Relaxed surfaces of Ge3RhNi2 (Cmmm)

Miller indices refer to the conventional cell with roughly a = 5.1 Å, b = 8.8 Å, c = 7.8 Å. A slab's termination, or an adsorbate's site, needn't be the most stable one. Unless it was free, the lattice is the bulk crystal's, which may come from another functional.

A (001) slab (24 Ge, 16 Ni and 8 Rh atoms), relaxed in r2SCAN with the first 20 atoms held:
48
Lattice="5.0327 0 0 0 9.0884 0 0 0 29.7626" pbc="T T F"
Rh 2.516 0 12.974
Ni 1.258 2.272 12.953
Ni 3.774 2.272 12.953
Rh 0 4.544 12.974
Ni 1.258 6.816 12.953
Ni 3.774 6.816 12.953
Ge 0 0 13.57
Ge 2.516 4.544 13.57
Ge 2.516 1.623 14.881
Ge 0 2.921 14.881
Ge 0 6.167 14.881
Ge 2.516 7.465 14.881
Ge 0 0 16.193
Ge 2.516 4.544 16.193
Rh 2.516 0 16.789
Ni 1.258 2.272 16.809
Ni 3.774 2.272 16.809
Rh 0 4.544 16.789
Ni 1.258 6.816 16.809
Ni 3.774 6.816 16.809
Ge 2.516 1.576 7.128
Ge 0 2.968 7.128
Ge 2.516 4.699 8.842
Ge 0 8.933 8.842
Rh 2.516 0.001 9.084
Ni 1.258 2.272 9.107
Ni 3.774 2.272 9.107
Rh 0 4.543 9.084
Ni 1.258 6.816 9.166
Ni 3.774 6.816 9.166
Ge 2.516 1.556 11.012
Ge 0 2.988 11.012
Ge 0 6.115 11.047
Ge 2.516 7.517 11.047
Ge 2.516 1.571 18.715
Ge 0 2.973 18.715
Ge 0 6.1 18.751
Ge 2.516 7.532 18.751
Ni 1.258 2.272 20.597
Ni 3.774 2.272 20.597
Rh 0 4.546 20.679
Ni 1.258 6.816 20.656
Ni 3.774 6.816 20.656
Rh 2.516 9.087 20.679
Ge 0 0.155 20.92
Ge 2.516 4.389 20.92
Ge 0 6.12 22.635
Ge 2.516 7.512 22.635

A (001) slab (12 Ge, 8 Ni and 4 Rh atoms), relaxed in r2SCAN with the first 10 atoms held:
24
Lattice="5.0327 0 0 2.5163 4.5442 0 0 0 28.4511" pbc="T T F"
Rh 2.516 0 12.974
Ni 1.258 2.272 12.953
Ni 3.774 2.272 12.953
Ge 0 0 13.57
Ge 2.516 1.623 14.881
Ge 5.033 2.921 14.881
Ge 0 0 16.193
Rh 2.516 0 16.789
Ni 1.258 2.272 16.809
Ni 3.774 2.272 16.809
Ge 2.516 1.786 7.053
Ge 5.033 2.758 7.053
Rh 2.516 0 8.735
Ge 0 0 8.877
Ni 1.258 2.272 9.198
Ni 3.774 2.272 9.198
Ge 2.516 1.487 11.016
Ge 5.033 3.057 11.016
Ge 2.516 1.574 18.735
Ge 5.033 2.97 18.735
Rh 2.516 0 20.559
Ni 1.258 2.272 20.6
Ni 3.774 2.272 20.6
Ge 0 0 20.903

A (010) slab (18 Ge, 12 Ni and 6 Rh atoms), relaxed in r2SCAN with the first 16 atoms held:
36
Lattice="5.0327 0 0 0 7.7113 0 0 0 27.9726" pbc="T T F"
Rh 0 1.948 11.714
Ge 2.516 2.544 11.714
Ge 2.516 5.167 11.714
Rh 0 5.763 11.714
Ge 0 0 13.295
Ge 0 3.856 13.337
Ni 1.258 1.928 13.986
Ni 3.774 1.928 13.986
Ni 1.258 5.784 13.986
Ni 3.774 5.784 13.986
Ge 2.516 3.856 14.635
Ge 2.516 0 14.678
Rh 2.516 1.948 16.258
Ge 0 2.544 16.258
Ge 0 5.167 16.258
Rh 2.516 5.763 16.258
Rh 2.516 1.883 7.285
Ge 0 1.882 7.352
Ge 2.516 3.972 8.462
Ge 2.516 7.642 8.667
Ni 1.282 1.928 9.51
Ni 3.751 1.928 9.51
Ni 1.315 5.78 9.487
Ni 3.718 5.78 9.487
Ge 0 3.89 9.918
Ge 0 7.682 10.092
Ge 2.516 0.03 17.881
Ge 2.516 3.822 18.054
Ni 1.201 1.931 18.485
Ni 3.831 1.931 18.485
Ni 1.234 5.783 18.463
Ni 3.798 5.783 18.463
Ge 0 0.069 19.306
Ge 0 3.74 19.511
Ge 2.516 5.83 20.621
Rh 0 5.828 20.687

A (021) slab (18 Ge, 12 Ni and 6 Rh atoms), relaxed in r2SCAN with the first 12 atoms held:
36
Lattice="5.0327 0 0 2.5163 8.9506 0 0 0 24.9667" pbc="T T F"
Ge 2.516 0.468 11.085
Rh 2.516 2.936 11.515
Ni 3.774 7.428 11.505
Ni 6.291 7.428 11.505
Ge 5.033 2.422 11.817
Ge 2.516 5.417 11.888
Ge 5.033 0.162 13.149
Ge 5.033 6.119 13.079
Ni 1.258 4.107 13.462
Ni 3.774 4.107 13.462
Rh 5.033 8.6 13.452
Ge 2.516 2.116 13.882
Ge 2.515 7.001 7.089
Rh 5.033 0.45 7.655
Ni 3.839 5.117 7.753
Ni 6.225 5.118 7.753
Ge 5.034 3.051 7.858
Ge 2.516 0.13 7.953
Ge 2.515 3.75 9.106
Ge 5.032 6.755 9.098
Ni 1.253 1.774 9.527
Ni 3.779 1.774 9.526
Rh 2.516 6.264 9.591
Ge 2.516 8.722 9.945
Ge 5.033 2.813 15.021
Ni 1.253 0.811 15.44
Ni 3.779 0.811 15.44
Rh 5.033 5.271 15.376
Ge 2.517 4.78 15.869
Ge 5.034 7.786 15.861
Ge 2.517 2.454 17.014
Ge 2.515 8.485 17.108
Ni 3.71 6.418 17.214
Ni 6.357 6.417 17.213
Rh 5.033 2.135 17.312
Ge 5.034 4.534 17.878

A (131) slab (30 Ge, 20 Ni and 10 Rh atoms), relaxed in r2SCAN with the first 22 atoms held:
60
Lattice="8.8112 0 0 4.3117 8.1364 0 0 0 26.7463" pbc="T T F"
Ge 8.999 3.241 11.332
Ni 4.593 3.826 11.528
Ni 6.749 7.893 11.528
Rh 11.155 7.913 11.535
Ge 6.028 5.67 12.09
Ge 3.159 5.635 12.197
Ni 2.437 3.412 12.758
Rh 6.843 3.392 12.752
Ni 4.593 7.479 12.758
Ge 8.999 8.064 12.955
Ge 1.694 1.2 13.285
Ge 7.68 1.141 13.461
Ge 4.687 2.413 13.792
Ni 9.093 2.998 13.988
Rh 6.843 7.085 13.995
Ni 11.249 7.065 13.988
Ge 10.527 4.843 14.55
Ge 7.658 4.807 14.657
Rh 2.531 2.564 15.212
Ni 6.937 2.584 15.218
Ni 9.093 6.651 15.218
Ge 4.687 7.236 15.415
Ge 5.369 7.165 7.562
Rh 6.52 5.165 8.024
Ni 8.765 0.889 8.237
Ge 4.554 1.632 8.211
Ge 7.394 2.859 8.237
Ge 10.126 2.764 8.576
Rh 2.448 0.666 8.976
Ni 6.557 0.687 8.976
Ge 4.553 4.301 9.034
Ni 8.875 4.609 9.208
Ni 3.714 6.724 9.222
Ge 10.223 6.553 9.453
Ge 7.504 6.474 9.76
Rh 2.418 4.364 10.205
Ni 4.568 0.211 10.384
Ni 6.785 4.211 10.354
Ge 9.033 0.646 10.564
Ge 6.035 2.039 10.786
Ge 3.14 2.023 10.97
Ge 6.234 0.318 15.777
Ge 3.339 0.302 15.96
Ge 9.153 1.695 16.182
Ni 4.806 2.13 16.362
Ni 6.901 6.266 16.392
Rh 11.268 6.113 16.542
Ge 6.182 4.003 16.987
Ge 3.463 3.924 17.294
Ni 9.972 3.753 17.525
Ni 4.811 5.868 17.538
Ge 9.133 6.176 17.713
Ni 2.817 1.653 17.771
Rh 6.926 1.674 17.77
Ge 12.371 7.713 18.17
Ge 4.82 0.708 18.535
Ni 9.421 1.452 18.51
Ge 6.292 7.618 18.51
Rh 7.166 5.312 18.722
Ge 8.317 3.312 19.184

A (110) slab (18 Ge, 12 Ni and 6 Rh atoms), relaxed in r2SCAN with the first 12 atoms held:
36
Lattice="5.1944 0 0 0 7.7113 0 0 0 26.1331" pbc="T T F"
Ni 0.159 1.928 11.573
Ge 2.756 2.544 11.573
Ge 2.756 5.167 11.573
Ni 0.159 5.784 11.573
Ge 0.155 0 13.008
Ge 0.117 3.856 12.988
Rh 1.537 1.948 13.774
Ni 4.135 1.928 13.774
Rh 1.537 5.763 13.774
Ni 4.135 5.784 13.774
Ge 2.92 0 14.54
Ge 2.957 3.856 14.56
Ni 2.452 1.949 7.222
Ge 0.157 2.512 7.222
Ge 0.157 5.199 7.222
Ni 2.452 5.762 7.222
Ge 2.623 0 8.472
Ge 2.629 3.856 8.484
Rh 4.075 1.928 9.306
Rh 4.075 5.783 9.306
Ni 1.501 1.919 9.506
Ni 1.501 5.793 9.506
Ge 0.229 0 10.118
Ge 0.249 3.856 10.102
Ni 2.911 1.964 15.964
Ge 0.329 2.559 15.964
Ge 0.329 5.152 15.964
Ni 2.911 5.747 15.964
Ge 2.937 0 17.421
Ge 2.917 3.856 17.585
Ni 1.702 1.94 18.13
Rh 4.371 1.933 18.088
Ni 1.702 5.771 18.13
Rh 4.371 5.778 18.088
Ge 0.515 0 18.6
Ge 0.495 3.856 18.866

A (111) slab (18 Ge, 12 Ni and 6 Rh atoms), relaxed in r2SCAN with the first 12 atoms held:
36
Lattice="5.1944 0 0 2.438 8.8796 0 0 0 24.4446" pbc="T T F"
Ge 5.395 8.564 10.993
Rh 1.537 1.73 11.256
Ni 4.135 1.748 11.267
Ni 5.354 6.188 11.266
Ge 5.349 3.802 11.557
Ge 2.756 6.723 11.572
Ge 0.318 0.121 12.873
Ge 2.92 3.043 12.887
Ni 2.916 0.657 13.178
Rh 1.537 5.114 13.188
Ni 4.135 5.096 13.178
Ge 5.312 7.16 13.451
Ge 5.338 1.973 7.047
Ni 2.49 8.522 7.479
Ni 1.428 3.91 7.637
Rh 3.941 3.94 7.633
Ge 2.546 6.006 7.645
Ge 2.832 0.009 7.829
Ge 2.694 2.342 8.975
Ge 5.352 5.245 9.058
Rh 3.957 7.307 9.347
Ni 5.361 2.811 9.382
Ni 6.566 7.282 9.359
Ge 5.308 0.478 9.618
Ge 2.961 6.367 14.826
Ni 2.908 4.033 15.063
Ni 4.141 8.442 15.086
Rh 6.75 8.417 15.097
Ge 2.917 1.6 15.386
Ge 5.575 4.503 15.469
Ge 5.438 6.836 16.616
Ge 0.528 0.839 16.8
Ni 1.647 2.934 16.808
Rh 4.328 2.904 16.812
Ni 3.023 7.202 16.966
Ge 2.932 4.871 17.397

A (001) slab (48 Ge, 32 Ni and 16 Rh atoms), relaxed in r2SCAN with the first 40 atoms held:
96
Lattice="10.0653 0 0 5.0327 9.0884 0 0 0 29.7626" pbc="T T F"
Rh 2.516 0 12.974
Rh 7.549 0 12.974
Ni 1.258 2.272 12.953
Ni 3.774 2.272 12.953
Ni 6.291 2.272 12.953
Ni 8.807 2.272 12.953
Rh 5.033 4.544 12.974
Rh 10.065 4.544 12.974
Ni 3.774 6.816 12.953
Ni 6.291 6.816 12.953
Ni 8.807 6.816 12.953
Ni 11.323 6.816 12.953
Ge 0 0 13.57
Ge 5.033 0 13.57
Ge 2.516 4.544 13.57
Ge 7.549 4.544 13.57
Ge 2.516 1.623 14.881
Ge 7.549 1.623 14.881
Ge 5.033 2.921 14.881
Ge 10.065 2.921 14.881
Ge 5.033 6.167 14.881
Ge 10.065 6.167 14.881
Ge 7.549 7.465 14.881
Ge 12.582 7.465 14.881
Ge 0 0 16.193
Ge 5.033 0 16.193
Ge 2.516 4.544 16.193
Ge 7.549 4.544 16.193
Rh 2.516 0 16.789
Rh 7.549 0 16.789
Ni 1.258 2.272 16.809
Ni 3.774 2.272 16.809
Ni 6.291 2.272 16.809
Ni 8.807 2.272 16.809
Rh 5.033 4.544 16.789
Rh 10.065 4.544 16.789
Ni 3.774 6.816 16.809
Ni 6.291 6.816 16.809
Ni 8.807 6.816 16.809
Ni 11.323 6.816 16.809
Ge 5.09 6.131 7.172
Ge 10.123 6.131 7.172
Ge 7.607 7.501 7.172
Ge 12.639 7.501 7.172
Ge 4.983 0.227 8.844
Ge 10.016 0.227 8.844
Ge 2.467 4.317 8.844
Ge 7.5 4.317 8.844
Rh 4.899 4.56 9.093
Rh 9.932 4.56 9.093
Ni 6.591 6.51 9.109
Ni 11.623 6.51 9.109
Ni 4.074 7.122 9.109
Ni 9.107 7.122 9.109
Rh 7.415 9.073 9.093
Rh 12.448 9.073 9.093
Ni 3.713 2.241 9.169
Ni 8.746 2.241 9.169
Ni 6.23 2.303 9.169
Ni 11.262 2.303 9.169
Ge 2.472 1.56 11.048
Ge 7.505 1.56 11.048
Ge 4.988 2.984 11.048
Ge 10.021 2.984 11.048
Ge 5.088 6.106 11.001
Ge 10.121 6.106 11.001
Ge 7.604 7.526 11.001
Ge 12.637 7.526 11.001
Ge 5.077 6.105 18.714
Ge 10.11 6.105 18.714
Ge 7.593 7.528 18.714
Ge 12.626 7.528 18.714
Ge 2.461 1.562 18.761
Ge 7.494 1.562 18.761
Ge 4.977 2.982 18.761
Ge 10.01 2.982 18.761
Ni 3.836 6.786 20.594
Ni 6.352 6.847 20.594
Ni 8.868 6.786 20.594
Ni 11.385 6.847 20.594
Rh 2.65 0.016 20.669
Rh 7.683 0.016 20.669
Ni 5.991 1.966 20.653
Ni 11.024 1.966 20.653
Ni 3.475 2.578 20.653
Ni 8.507 2.578 20.653
Rh 5.166 4.529 20.669
Rh 10.199 4.529 20.669
Ge 7.598 4.772 20.918
Ge 12.631 4.772 20.918
Ge 5.082 8.861 20.918
Ge 10.115 8.861 20.918
Ge 2.459 1.587 22.591
Ge 7.491 1.587 22.591
Ge 4.975 2.957 22.591
Ge 10.008 2.957 22.591
